Relaxed structures from a DFT study of these cases:
- tetrakis(dimethylamido)hafnium adsorbed on a full inhibitor layer of methanethiol (bound by MeSH + OH* → CH3S* + H2O; 3.3 per nm²) on amorphous HfO2 with 6.7 OH per nm²
- the reaction O-H* + Hf(NMe2)4 → O-Hf(NMe2)3* + HNMe2 (Hf(NMe2)4 = tetrakis(dimethylamido)hafnium) at a full inhibitor layer of methanethiol (bound by MeSH + OH* → CH3S* + H2O; 3.3 per nm²) on amorphous HfO2 with 6.7 OH per nm²
- the reaction Hf(NMe2)4 → HfC8H24N4(H)* (in which the surface's O-H bond parts, with what it took from the surface in brackets; Hf(NMe2)4 = tetrakis(dimethylamido)hafnium) at a full inhibitor layer of methanethiol (bound by MeSH + OH* → CH3S* + H2O; 3.3 per nm²) on amorphous HfO2 with 6.7 OH per nm²
- the reaction [CH3S]* + Hf(NMe2)4 → NMe2* + [CH3S]Hf(NMe2)3 (Hf(NMe2)4 = tetrakis(dimethylamido)hafnium) at a full inhibitor layer of methanethiol (bound by MeSH + OH* → CH3S* + H2O; 3.3 per nm²) on amorphous HfO2 with 6.7 OH per nm²
- tetrakis(dimethylamido)hafnium adsorbed on a full inhibitor layer of methanethiol (bound by MeSH + OH* → CH3S* + H2O; 3.3 per nm²), less one molecule per cell, on amorphous HfO2 with 6.7 OH per nm²
- the reaction O-H* + Hf(NMe2)4 → O-Hf(NMe2)3* + HNMe2 (Hf(NMe2)4 = tetrakis(dimethylamido)hafnium) at a full inhibitor layer of methanethiol (bound by MeSH + OH* → CH3S* + H2O; 3.3 per nm²), less one molecule per cell, on amorphous HfO2 with 6.7 OH per nm²
- the reaction [CH3S]* + Hf(NMe2)4 → NMe2* + [CH3S]Hf(NMe2)3 (Hf(NMe2)4 = tetrakis(dimethylamido)hafnium) at a full inhibitor layer of methanethiol (bound by MeSH + OH* → CH3S* + H2O; 3.3 per nm²), less one molecule per cell, on amorphous HfO2 with 6.7 OH per nm²
- the reaction Hf(NMe2)4 → HfC8H24N4(H)* (in which the surface's O-H bond parts, with what it took from the surface in brackets; Hf(NMe2)4 = tetrakis(dimethylamido)hafnium) at a full inhibitor layer of methanethiol (bound by MeSH + OH* → CH3S* + H2O; 3.3 per nm²), less one molecule per cell, on amorphous HfO2 with 6.7 OH per nm²

They can include metastable forms and reference structures, such as a clean host or a free molecule. Learned potentials proposed many of the starting structures, and made any amorphous part.

A slab (C12H46Hf29N4O59S4), relaxed in r2SCAN+rVV10 with the first 49 atoms held:
154
Lattice="11.0452 0 0 -0.3012 10.8186 0 0 0 32.5" pbc="T T F"
H 3.936 6.808 6
O 4.147 7.473 6.655
H 0.503 1.544 7.021
H 2.618 3.776 7.005
O 1.034 0.885 7.479
O 1.971 3.436 7.627
H 6.892 8.544 7.691
O 1.544 9.102 7.869
O 9.528 8.735 8.066
Hf 3.057 7.979 8.209
H 4.377 10.627 8.22
O 2.018 6.307 8.3
O 4.565 9.685 8.312
O 6.901 8.257 8.61
Hf -0.088 9.996 8.559
O 10.165 4.413 8.75
Hf 2.333 1.742 8.914
O 4.261 1.958 8.916
Hf 1.026 4.792 8.981
H 6.879 6.044 8.958
O 9.872 0.572 9.287
O 6.962 5.309 9.578
O 7.571 2.533 9.751
Hf 8.725 8.243 9.782
O 1.72 0.124 9.932
Hf 5.617 9.168 10.042
O 1.548 3.061 10.13
Hf 8.717 4.309 10.109
O 3.958 7.954 10.117
Hf 5.618 2.347 10.356
O 9.403 6.454 10.389
O 10.53 9.066 10.431
O 5.564 0.263 10.567
Hf 8.797 1.012 10.78
O 7.66 9.826 10.836
O 0.983 5.385 10.872
O 5.046 4.194 10.951
O 6.887 7.56 10.973
O 9.74 2.813 11.216
Hf 6.206 5.764 11.69
O 1.466 8.172 11.661
Hf 0.733 10.249 11.7
Hf -0.152 6.857 11.828
Hf 0.517 3.438 11.92
O 7.726 4.499 11.956
O 4.279 2.079 12.061
O 6.846 1.814 12.203
Hf 3.387 7.977 12.179
O 5.192 9.052 12.168
O 9.986 0.184 12.243
O 1.014 1.502 12.354
O 4.182 6.153 12.363
O 10.28 5.036 12.616
O 2.81 10.191 12.597
Hf 5.122 0.311 12.68
Hf 7.381 8.711 12.735
Hf 4.026 3.961 12.799
O 9.401 8.121 12.796
O 2.044 4.13 13.185
O 6.838 6.863 13.389
O 6.658 10.446 13.536
Hf 7.388 3.186 13.59
O 5.777 4.387 13.608
O 0.433 9.893 13.712
O 0.392 6.852 13.915
Hf 10.78 1.075 13.98
O 8.84 1.784 14.236
O -0.024 3.145 14.246
O 3.031 8.066 14.263
O 3.804 2.783 14.542
Hf 10.274 5.12 14.602
O 4.435 0.17 14.658
Hf 10.131 8.606 14.745
O 8.268 4.735 14.836
Hf 2.225 10.105 14.752
O 7.893 8.697 14.908
H 4.852 7.364 15.027
Hf 7.881 0.252 15.14
O 1.573 1.166 15.056
O 6.495 1.936 15.072
Hf 1.932 3.326 15.146
Hf 7.498 6.648 15.27
O 9.57 10.537 15.316
O 3.275 5.221 15.432
Hf 1.874 6.841 15.415
O 9.514 6.825 15.609
O 5.434 7.002 15.719
O 0.912 8.611 15.842
O 0.817 5.029 15.856
Hf 4.657 1.74 16.001
H 10.59 2.116 16.819
H 6.353 3.664 16.751
H 8.813 2.133 16.909
O 2.9 2.698 16.923
O 5.395 3.636 16.864
Hf 4.485 5.544 16.94
H 9.722 3.628 17.131
O 3.032 7.121 17.163
S 3.108 10.48 17.219
C 9.721 2.545 17.356
H 5.572 8.986 17.424
S 6.805 0.396 17.466
H 3.13 8.029 17.498
H 1.264 0.678 17.652
H 9.95 10.08 17.7
H 2.968 3.224 17.755
S 6.892 6.278 17.783
H 9.006 8.576 17.788
C 6.091 9.588 18.165
C 2.002 0.154 18.256
H 7.888 4.128 18.389
C 9.667 9.256 18.358
H 7.009 9.106 18.481
H 10.579 8.678 18.579
H 1.26 10.078 18.691
N 9.778 2.297 18.769
C 7.875 5.139 18.791
H 8.895 5.518 18.838
H 0.787 2.84 18.851
H 1.461 5.848 18.946
H 2.361 0.812 19.047
H 5.445 9.757 19.024
H 10.707 4.16 19.164
S 3.616 4.743 19.165
C 10.871 3.083 19.329
H 6.272 2.771 19.385
N 9.036 9.743 19.563
C 2.228 5.787 19.716
H 4.996 1.613 19.762
H 7.444 5.116 19.791
Hf 8.786 0.87 19.924
H 2.582 6.79 19.952
H 8.108 7.908 20.096
C 5.885 2.125 20.175
H -0.076 2.912 20.401
C 8.802 8.663 20.498
N 6.885 1.188 20.629
H 1.808 5.335 20.614
H 9.74 8.14 20.745
H 5.528 2.772 20.989
H -0.009 10.619 21.171
H 8.382 9.039 21.434
H 5.206 10.592 21.408
C 6.373 0.38 21.717
N 9.755 1.073 21.7
C 0.005 0.484 21.973
H 0.793 1.249 22.065
H 6.84 10.518 22.096
H 6.043 1.003 22.562
H 8.36 2.371 22.575
C 9.342 1.944 22.781
H 10.052 2.774 22.927
H 10.741 10.738 22.918
H 9.288 1.4 23.737

A slab (C12H46Hf29N4O59S4), relaxed in r2SCAN+rVV10 with the first 49 atoms held:
154
Lattice="11.0452 0 0 -0.3012 10.8186 0 0 0 32.5" pbc="T T F"
H 3.936 6.808 6
O 4.147 7.473 6.655
H 0.503 1.544 7.021
H 2.618 3.776 7.005
O 1.034 0.885 7.479
O 1.971 3.436 7.627
H 6.892 8.544 7.691
O 1.544 9.102 7.869
O 9.528 8.735 8.066
Hf 3.057 7.979 8.209
H 4.377 10.627 8.22
O 2.018 6.307 8.3
O 4.565 9.685 8.312
O 6.901 8.257 8.61
Hf -0.088 9.996 8.559
O 10.165 4.413 8.75
Hf 2.333 1.742 8.914
O 4.261 1.958 8.916
Hf 1.026 4.792 8.981
H 6.879 6.044 8.958
O 9.872 0.572 9.287
O 6.962 5.309 9.578
O 7.571 2.533 9.751
Hf 8.725 8.243 9.782
O 1.72 0.124 9.932
Hf 5.617 9.168 10.042
O 1.548 3.061 10.13
Hf 8.717 4.309 10.109
O 3.958 7.954 10.117
Hf 5.618 2.347 10.356
O 9.403 6.454 10.389
O 10.53 9.066 10.431
O 5.564 0.263 10.567
Hf 8.797 1.012 10.78
O 7.66 9.826 10.836
O 0.983 5.385 10.872
O 5.046 4.194 10.951
O 6.887 7.56 10.973
O 9.74 2.813 11.216
Hf 6.206 5.764 11.69
O 1.466 8.172 11.661
Hf 0.733 10.249 11.7
Hf -0.152 6.857 11.828
Hf 0.517 3.438 11.92
O 7.726 4.499 11.956
O 4.279 2.079 12.061
O 6.846 1.814 12.203
Hf 3.387 7.977 12.179
O 5.192 9.052 12.168
O 9.977 0.188 12.252
O 1.01 1.501 12.357
O 4.178 6.152 12.361
O 10.282 5.033 12.616
O 2.806 10.186 12.595
Hf 5.127 0.315 12.68
Hf 7.379 8.714 12.734
Hf 4.024 3.96 12.801
O 9.4 8.117 12.796
O 2.041 4.13 13.19
O 6.827 6.869 13.386
O 6.658 10.449 13.537
Hf 7.386 3.189 13.593
O 5.777 4.393 13.607
O 0.429 9.891 13.711
O 0.395 6.849 13.915
Hf 10.78 1.073 13.988
O 8.842 1.796 14.267
O -0.021 3.141 14.263
O 3.034 8.058 14.265
O 3.8 2.782 14.54
O 4.426 0.169 14.647
Hf 10.278 5.119 14.603
Hf 10.13 8.604 14.743
Hf 2.225 10.096 14.745
O 8.273 4.735 14.838
O 7.894 8.696 14.906
O 6.477 1.94 15.045
Hf 7.873 0.263 15.144
O 1.577 1.157 15.057
H 4.851 7.403 15.055
Hf 1.935 3.322 15.154
Hf 7.499 6.655 15.261
O 9.567 10.533 15.322
O 3.274 5.207 15.446
Hf 1.876 6.836 15.421
O 9.516 6.825 15.61
O 5.438 7.022 15.734
O 0.914 8.606 15.838
O 0.814 5.03 15.865
Hf 4.653 1.724 15.999
H 6.352 3.639 16.778
O 2.897 2.671 16.932
O 5.39 3.63 16.857
Hf 4.504 5.543 16.932
H 9.545 1.441 17.245
H 0.107 2.175 17.209
O 3.04 7.111 17.169
S 3.139 10.428 17.209
H 9.709 3.206 17.259
S 6.759 0.468 17.426
H 3.166 8.029 17.47
H 5.965 8.916 17.45
H 1.216 0.438 17.644
C 10.14 2.266 17.645
H 9.905 9.976 17.671
H 2.981 3.212 17.751
S 6.949 6.269 17.764
H 8.966 8.488 17.919
H 9.098 5.335 18.203
C 6.198 9.662 18.207
C 2.026 0.059 18.261
H 7.847 4.074 18.336
H 10.669 8.557 18.39
C 9.737 9.144 18.359
C 8.093 5.111 18.558
H 7.099 9.393 18.755
H 1.395 9.994 18.804
H 5.357 9.75 18.889
H 2.341 0.831 18.962
N 10.179 2.219 19.085
H 1.573 5.94 19.063
H 1.036 3.148 19.221
S 3.681 4.734 19.169
H 10.713 4.258 19.329
C 0.011 3.25 19.609
H 8.047 5.263 19.635
N 9.358 9.621 19.67
C 2.368 5.832 19.797
H 5.862 2.269 19.986
H 2.779 6.813 20.029
Hf 9.331 0.745 20.255
H 7.371 3.123 20.343
H 8.405 7.841 20.325
H 10.147 7.919 20.647
C 9.226 8.522 20.605
C 6.7 2.34 20.698
H 0.054 3.201 20.699
H 1.968 5.387 20.707
N 7.409 1.085 20.83
H 5.328 10.758 20.877
H 0.983 0.266 21.034
C 6.57 0.074 21.434
H 6.774 9.922 21.464
H 9.028 8.89 21.616
H 6.281 2.668 21.661
C 0.649 0.55 22.037
N 10.283 0.885 22.035
H 1.27 1.399 22.362
H 6.294 0.342 22.465
H 0.567 10.523 22.707
H 8.743 1.482 23.315
C 9.807 1.243 23.351
H 10.341 2.119 23.75
H 9.952 0.424 24.072

A slab (C12H46Hf29N4O59S4), relaxed in r2SCAN+rVV10 with the first 49 atoms held:
154
Lattice="11.0452 0 0 -0.3012 10.8186 0 0 0 32.5" pbc="T T F"
H 3.936 6.808 6
O 4.147 7.473 6.655
H 0.503 1.544 7.021
H 2.618 3.776 7.005
O 1.034 0.885 7.479
O 1.971 3.436 7.627
H 6.892 8.544 7.691
O 1.544 9.102 7.869
O 9.528 8.735 8.066
Hf 3.057 7.979 8.209
H 4.377 10.627 8.22
O 2.018 6.307 8.3
O 4.565 9.685 8.312
O 6.901 8.257 8.61
Hf -0.088 9.996 8.559
O 10.165 4.413 8.75
Hf 2.333 1.742 8.914
O 4.261 1.958 8.916
Hf 1.026 4.792 8.981
H 6.879 6.044 8.958
O 9.872 0.572 9.287
O 6.962 5.309 9.578
O 7.571 2.533 9.751
Hf 8.725 8.243 9.782
O 1.72 0.124 9.932
Hf 5.617 9.168 10.042
O 1.548 3.061 10.13
Hf 8.717 4.309 10.109
O 3.958 7.954 10.117
Hf 5.618 2.347 10.356
O 9.403 6.454 10.389
O 10.53 9.066 10.431
O 5.564 0.263 10.567
Hf 8.797 1.012 10.78
O 7.66 9.826 10.836
O 0.983 5.385 10.872
O 5.046 4.194 10.951
O 6.887 7.56 10.973
O 9.74 2.813 11.216
Hf 6.206 5.764 11.69
O 1.466 8.172 11.661
Hf 0.733 10.249 11.7
Hf -0.152 6.857 11.828
Hf 0.517 3.438 11.92
O 7.726 4.499 11.956
O 4.279 2.079 12.061
O 6.846 1.814 12.203
Hf 3.387 7.977 12.179
O 5.192 9.052 12.168
O 9.985 0.184 12.244
O 1.014 1.502 12.354
O 4.182 6.154 12.364
O 10.281 5.036 12.616
O 2.81 10.191 12.597
Hf 5.123 0.312 12.68
Hf 7.381 8.711 12.735
Hf 4.026 3.96 12.799
O 9.401 8.12 12.797
O 2.045 4.131 13.186
O 6.837 6.864 13.39
O 6.659 10.447 13.536
Hf 7.388 3.185 13.591
O 5.777 4.388 13.608
O 0.433 9.893 13.712
O 0.392 6.852 13.915
Hf 10.78 1.075 13.98
O 8.839 1.784 14.24
O -0.023 3.145 14.248
O 3.031 8.065 14.263
O 3.805 2.783 14.542
Hf 10.274 5.12 14.603
O 4.435 0.172 14.657
Hf 10.132 8.606 14.744
O 8.268 4.736 14.836
Hf 2.225 10.105 14.75
O 7.893 8.697 14.908
H 4.852 7.369 15.028
Hf 7.88 0.25 15.141
O 1.575 1.166 15.054
O 6.495 1.936 15.072
Hf 1.934 3.327 15.147
Hf 7.498 6.65 15.27
O 9.57 10.536 15.314
O 3.275 5.22 15.434
Hf 1.875 6.841 15.416
O 9.514 6.826 15.609
O 5.434 7.006 15.72
O 0.912 8.611 15.841
O 0.818 5.03 15.856
Hf 4.658 1.739 16.002
H 6.355 3.661 16.769
H 8.879 2.075 16.932
H 10.654 2.11 16.854
O 2.9 2.695 16.924
O 5.395 3.638 16.867
Hf 4.487 5.546 16.94
H 9.739 3.604 17.122
O 3.034 7.121 17.164
S 3.11 10.474 17.217
C 9.769 2.527 17.373
S 6.796 0.408 17.463
H 3.137 8.032 17.492
H 5.623 8.972 17.465
H 1.275 0.689 17.657
H 9.895 10.109 17.679
H 2.969 3.222 17.754
S 6.893 6.289 17.784
H 8.932 8.62 17.797
C 6.086 9.618 18.207
C 2 0.14 18.254
C 9.634 9.281 18.341
H 7.934 4.153 18.362
H 10.549 8.688 18.502
H 6.996 9.173 18.595
H 1.244 10.059 18.662
N 9.818 2.316 18.793
C 7.889 5.154 18.785
H 0.821 2.883 18.908
H 8.898 5.558 18.853
H 1.471 5.859 18.947
H 5.387 9.804 19.02
H 2.361 0.773 19.063
H 10.718 4.2 19.135
S 3.62 4.739 19.165
C 10.889 3.134 19.348
H 6.327 2.813 19.434
N 9.08 9.76 19.586
C 2.234 5.785 19.72
H 5.053 1.646 19.786
H 7.446 5.101 19.778
Hf 8.844 0.891 19.96
H 2.592 6.783 19.965
C 5.939 2.152 20.21
H 8.167 7.935 20.182
H 10.958 3.007 20.428
C 8.906 8.676 20.529
N 6.94 1.206 20.645
H 1.808 5.328 20.611
H 9.852 8.135 20.689
H 5.579 2.78 21.037
H 0.103 10.757 21.106
H 5.241 10.595 21.352
H 8.576 9.052 21.5
C 6.42 0.349 21.69
N 9.813 1.095 21.734
C 0.097 0.559 21.95
H 6.874 10.451 22.026
H 0.846 1.358 22.074
H 6.104 0.929 22.571
H 8.366 2.258 22.706
C 9.374 1.876 22.871
H -0.165 10.759 22.859
H 10.038 2.736 23.053
H 9.371 1.276 23.793

A slab (C12H46Hf29N4O59S4), relaxed in r2SCAN+rVV10 with the first 49 atoms held:
154
Lattice="11.0452 0 0 -0.3012 10.8186 0 0 0 32.5" pbc="T T F"
H 3.936 6.808 6
O 4.147 7.473 6.655
H 0.503 1.544 7.021
H 2.618 3.776 7.005
O 1.034 0.885 7.479
O 1.971 3.436 7.627
H 6.892 8.544 7.691
O 1.544 9.102 7.869
O 9.528 8.735 8.066
Hf 3.057 7.979 8.209
H 4.377 10.627 8.22
O 2.018 6.307 8.3
O 4.565 9.685 8.312
O 6.901 8.257 8.61
Hf -0.088 9.996 8.559
O 10.165 4.413 8.75
Hf 2.333 1.742 8.914
O 4.261 1.958 8.916
Hf 1.026 4.792 8.981
H 6.879 6.044 8.958
O 9.872 0.572 9.287
O 6.962 5.309 9.578
O 7.571 2.533 9.751
Hf 8.725 8.243 9.782
O 1.72 0.124 9.932
Hf 5.617 9.168 10.042
O 1.548 3.061 10.13
Hf 8.717 4.309 10.109
O 3.958 7.954 10.117
Hf 5.618 2.347 10.356
O 9.403 6.454 10.389
O 10.53 9.066 10.431
O 5.564 0.263 10.567
Hf 8.797 1.012 10.78
O 7.66 9.826 10.836
O 0.983 5.385 10.872
O 5.046 4.194 10.951
O 6.887 7.56 10.973
O 9.74 2.813 11.216
Hf 6.206 5.764 11.69
O 1.466 8.172 11.661
Hf 0.733 10.249 11.7
Hf -0.152 6.857 11.828
Hf 0.517 3.438 11.92
O 7.726 4.499 11.956
O 4.279 2.079 12.061
O 6.846 1.814 12.203
Hf 3.387 7.977 12.179
O 5.192 9.052 12.168
O 9.99 0.19 12.252
O 1.015 1.511 12.377
O 4.187 6.143 12.382
O 10.278 5.027 12.599
O 2.806 10.194 12.568
Hf 5.132 0.303 12.664
Hf 7.376 8.708 12.74
O 9.392 8.124 12.789
Hf 4.017 3.942 12.851
O 2.028 4.117 13.199
O 6.829 6.847 13.399
O 6.679 10.455 13.52
Hf 7.428 3.181 13.572
O 5.783 4.33 13.653
O 0.448 9.909 13.715
O 0.385 6.872 13.882
Hf 10.805 1.077 14.005
O 3.065 8.101 14.25
O 8.864 1.766 14.258
O -0.03 3.158 14.312
O 4.454 0.153 14.61
O 3.736 2.738 14.648
Hf 10.27 5.147 14.577
Hf 10.147 8.601 14.733
Hf 2.254 10.13 14.737
O 8.286 4.728 14.803
O 7.877 8.701 14.915
Hf 7.931 0.196 15.141
O 1.563 1.176 15.12
O 6.557 1.933 15.079
Hf 1.887 3.357 15.22
H 4.872 7.403 15.179
Hf 7.473 6.599 15.267
O 3.257 5.202 15.36
Hf 1.912 6.842 15.352
O 9.606 10.514 15.352
O 9.486 6.838 15.581
O 0.784 5.121 15.831
O 5.452 6.956 15.821
O 0.918 8.588 15.825
Hf 4.838 1.707 15.978
Hf 4.471 5.391 16.946
O 4.736 3.417 17.026
H 7.767 3.489 17.224
O 2.978 7.01 17.159
S 3.161 10.42 17.176
H 0.025 2.116 17.315
S 6.823 0.365 17.412
O 2.1 3.244 17.382
H 3.068 3.107 17.491
H 3.122 7.915 17.482
H 5.811 8.863 17.526
H 0.774 10.526 17.473
S 6.948 5.701 17.7
H 10.134 4.556 17.803
H 9.981 6.328 17.797
H 9.39 2.255 17.894
H 1.192 5.614 17.895
C 10.395 1.885 18.141
C 7.456 4.008 18.129
C 1.627 10.595 18.141
H 10.309 0.79 18.187
C 6.302 9.558 18.204
C 10.297 5.462 18.382
H 7.278 9.173 18.496
H 6.595 3.506 18.558
H 1.937 0.731 18.663
H 8.265 4.036 18.849
N 0.666 5.565 18.766
H 0.572 7.68 18.823
H 1.585 9.784 18.867
H 5.683 9.699 19.088
H 4.735 2.475 19.294
H 9.693 5.411 19.287
N 10.883 2.429 19.395
S 3.969 5.039 19.427
C 0.856 6.842 19.47
Hf 1.578 3.512 19.632
H 3.864 7.474 19.674
H 4.496 0.783 19.752
H 1.889 6.952 19.771
C 4.326 1.826 20.066
N 2.919 2.076 20.281
H 8.983 2.241 20.321
C 4.189 6.629 20.283
H 0.226 6.856 20.357
H 10.049 0.849 20.528
C 10.034 1.95 20.471
H 5.251 6.741 20.499
H 2.553 0.086 20.921
H 4.915 1.986 20.985
H 10.25 4.809 21.218
H 3.628 6.618 21.216
C 2.416 1.126 21.257
H 10.362 2.34 21.434
H 1.353 1.274 21.452
N 1.198 4.21 21.532
C -0.035 4.8 22.002
H 2.948 1.224 22.216
H 3.108 3.747 22.272
H 0.104 5.833 22.359
C 2.162 4.168 22.615
H 10.595 4.232 22.851
H 2.359 5.175 23.015
H 1.797 3.561 23.458

A slab (C10H39Hf29N3O59S4), relaxed in r2SCAN+rVV10 with the first 49 atoms held:
144
Lattice="11.0452 0 0 -0.3012 10.8186 0 0 0 32.5" pbc="T T F"
H 3.936 6.808 6
O 4.147 7.473 6.655
H 0.503 1.544 7.021
H 2.618 3.776 7.005
O 1.034 0.885 7.479
O 1.971 3.436 7.627
H 6.892 8.544 7.691
O 1.544 9.102 7.869
O 9.528 8.735 8.066
Hf 3.057 7.979 8.209
H 4.377 10.627 8.22
O 2.018 6.307 8.3
O 4.565 9.685 8.312
O 6.901 8.257 8.61
Hf -0.088 9.996 8.559
O 10.165 4.413 8.75
Hf 2.333 1.742 8.914
O 4.261 1.958 8.916
Hf 1.026 4.792 8.981
H 6.879 6.044 8.958
O 9.872 0.572 9.287
O 6.962 5.309 9.578
O 7.571 2.533 9.751
Hf 8.725 8.243 9.782
O 1.72 0.124 9.932
Hf 5.617 9.168 10.042
O 1.548 3.061 10.13
Hf 8.717 4.309 10.109
O 3.958 7.954 10.117
Hf 5.618 2.347 10.356
O 9.403 6.454 10.389
O 10.53 9.066 10.431
O 5.564 0.263 10.567
Hf 8.797 1.012 10.78
O 7.66 9.826 10.836
O 0.983 5.385 10.872
O 5.046 4.194 10.951
O 6.887 7.56 10.973
O 9.74 2.813 11.216
Hf 6.206 5.764 11.69
O 1.466 8.172 11.661
Hf 0.733 10.249 11.7
Hf -0.152 6.857 11.828
Hf 0.517 3.438 11.92
O 7.726 4.499 11.956
O 4.279 2.079 12.061
O 6.846 1.814 12.203
Hf 3.387 7.977 12.179
O 5.192 9.052 12.168
O 9.991 0.185 12.243
O 1.019 1.504 12.36
O 4.194 6.146 12.379
O 10.271 5.039 12.586
O 2.81 10.189 12.578
Hf 5.125 0.3 12.671
Hf 7.377 8.704 12.742
Hf 4.03 3.945 12.836
O 9.394 8.125 12.794
O 2.045 4.125 13.179
O 6.837 6.846 13.398
O 6.675 10.451 13.527
Hf 7.431 3.184 13.571
O 5.786 4.333 13.646
O 0.446 9.905 13.714
O 0.383 6.874 13.896
Hf 10.794 1.072 13.984
O 8.86 1.765 14.249
O -0.033 3.162 14.221
O 3.039 8.082 14.257
O 4.449 0.154 14.626
O 3.748 2.754 14.648
Hf 10.26 5.154 14.564
Hf 10.145 8.596 14.741
Hf 2.245 10.121 14.748
O 8.28 4.736 14.804
O 7.876 8.692 14.921
Hf 7.924 0.203 15.143
O 1.56 1.184 15.085
O 6.56 1.942 15.086
H 4.854 7.313 15.101
Hf 1.875 3.346 15.152
Hf 7.476 6.606 15.28
O 9.596 10.51 15.334
O 3.241 5.206 15.389
Hf 1.893 6.84 15.401
O 9.495 6.832 15.6
O 0.771 5.084 15.82
O 5.436 6.913 15.771
O 0.922 8.614 15.836
Hf 4.836 1.724 15.983
H 10.52 1.816 16.688
H 10.311 3.569 16.927
Hf 4.455 5.399 16.967
O 4.744 3.424 17.072
O 2.998 7.04 17.17
S 3.106 10.526 17.221
H 9.011 2.459 17.347
O 2.128 3.174 17.305
S 6.793 0.351 17.405
C 10.101 2.586 17.362
H 3.114 3.182 17.427
H 5.756 8.858 17.456
H 3.122 7.921 17.553
H 1.307 0.807 17.689
H 10.646 5.939 17.672
S 6.888 5.913 17.768
H 7.321 3.553 17.955
H 0.977 9.889 18.078
C 1.561 10.807 18.139
C 6.233 9.534 18.162
H 7.195 9.13 18.473
C 7.552 4.422 18.564
H 0.135 7.35 18.584
N 10.656 2.481 18.688
H 8.626 4.517 18.713
C 10.684 6.368 18.673
H 10.2 0.416 18.77
H 9.647 6.561 18.99
H 5.589 9.663 19.03
H 2.086 0.221 19.179
Hf 1.205 3.697 19.162
C 10.103 1.332 19.374
S 3.747 4.962 19.387
H 7.047 4.326 19.524
H 9.029 1.46 19.575
N 0.335 5.498 19.594
H 2.518 7.023 19.69
H 4.265 7.221 20.026
C 3.395 6.574 20.149
H 3.583 2.075 20.217
H 10.617 1.162 20.32
N 1.71 2.772 20.877
C 0.227 6 20.948
H 0.572 7.043 21.017
C 2.955 2.073 21.112
H 3.214 6.427 21.212
H 10.23 5.985 21.307
H 2.778 1.025 21.397
H 0.833 5.414 21.641
H 10.923 3.224 21.804
H 3.537 2.545 21.916
C 0.834 2.745 22.029
H 0.618 1.715 22.346
H 1.279 3.267 22.889

A slab (C4H22Hf28O59S4), relaxed in r2SCAN+rVV10 with the first 49 atoms held:
117
Lattice="11.0452 0 0 -0.3012 10.8186 0 0 0 27.5" pbc="T T F"
H 3.936 6.808 6
O 4.147 7.473 6.655
H 0.503 1.544 7.021
H 2.618 3.776 7.005
O 1.034 0.885 7.479
O 1.971 3.436 7.627
H 6.892 8.544 7.691
O 1.544 9.102 7.869
O 9.528 8.735 8.066
Hf 3.057 7.979 8.209
H 4.377 10.627 8.22
O 2.018 6.307 8.3
O 4.565 9.685 8.312
O 6.901 8.257 8.61
Hf -0.088 9.996 8.559
O 10.165 4.413 8.75
Hf 2.333 1.742 8.914
O 4.261 1.958 8.916
Hf 1.026 4.792 8.981
H 6.879 6.044 8.958
O 9.872 0.572 9.287
O 6.962 5.309 9.578
O 7.571 2.533 9.751
Hf 8.725 8.243 9.782
O 1.72 0.124 9.932
Hf 5.617 9.168 10.042
O 1.548 3.061 10.13
Hf 8.717 4.309 10.109
O 3.958 7.954 10.117
Hf 5.618 2.347 10.356
O 9.403 6.454 10.389
O 10.53 9.066 10.431
O 5.564 0.263 10.567
Hf 8.797 1.012 10.78
O 7.66 9.826 10.836
O 0.983 5.385 10.872
O 5.046 4.194 10.951
O 6.887 7.56 10.973
O 9.74 2.813 11.215
Hf 6.206 5.764 11.69
O 1.466 8.172 11.661
Hf 0.733 10.249 11.7
Hf -0.152 6.857 11.828
Hf 0.517 3.438 11.92
O 7.726 4.499 11.956
O 4.279 2.079 12.061
O 6.846 1.814 12.203
Hf 3.387 7.977 12.179
O 5.192 9.052 12.168
O 9.971 0.187 12.257
O 1.008 1.499 12.358
O 4.179 6.152 12.359
O 10.278 5.032 12.608
O 2.804 10.184 12.591
Hf 5.127 0.314 12.681
Hf 7.378 8.715 12.736
Hf 4.024 3.962 12.8
O 9.397 8.118 12.799
O 2.04 4.135 13.182
O 6.821 6.87 13.396
O 6.659 10.448 13.541
Hf 7.384 3.184 13.592
O 5.776 4.39 13.612
O 0.427 9.894 13.713
O 0.394 6.847 13.909
Hf 10.777 1.071 13.991
O 8.839 1.793 14.277
O -0.028 3.14 14.251
O 3.036 8.063 14.268
O 3.79 2.774 14.529
O 4.421 0.161 14.645
Hf 10.275 5.123 14.59
Hf 10.133 8.61 14.745
Hf 2.225 10.086 14.748
O 8.273 4.736 14.832
O 7.896 8.702 14.914
O 6.466 1.931 15.042
O 1.571 1.165 15.06
Hf 1.93 3.32 15.136
H 4.872 7.483 15.15
Hf 7.877 0.257 15.154
Hf 7.503 6.659 15.269
O 9.572 10.535 15.345
O 3.29 5.216 15.419
Hf 1.878 6.826 15.416
O 9.517 6.828 15.604
O 0.814 5.019 15.847
O 5.463 7.067 15.805
O 0.912 8.599 15.836
Hf 4.63 1.716 15.993
H 6.335 3.623 16.609
O 5.388 3.62 16.798
O 2.884 2.703 16.932
Hf 4.522 5.527 16.913
O 3.005 7.053 17.174
S 3.097 10.434 17.217
S 6.741 0.511 17.416
H 1.304 0.745 17.582
H 3.083 7.916 17.608
H 2.942 3.285 17.722
H 5.813 9.004 17.671
S 7.026 6.109 17.764
H 9.117 4.93 17.887
C 1.891 0.027 18.149
H 7.753 3.799 18.099
C 8.137 4.789 18.343
C 6.276 9.751 18.312
H 1.021 9.93 18.294
H 7.262 9.414 18.623
H 2.171 0.453 19.111
S 3.583 4.9 19.153
H 5.648 9.914 19.184
H 4.845 2.802 19.257
H 8.234 4.871 19.424
C 4.742 3.689 19.882
H 5.724 4.141 20.013
H 4.353 3.401 20.857
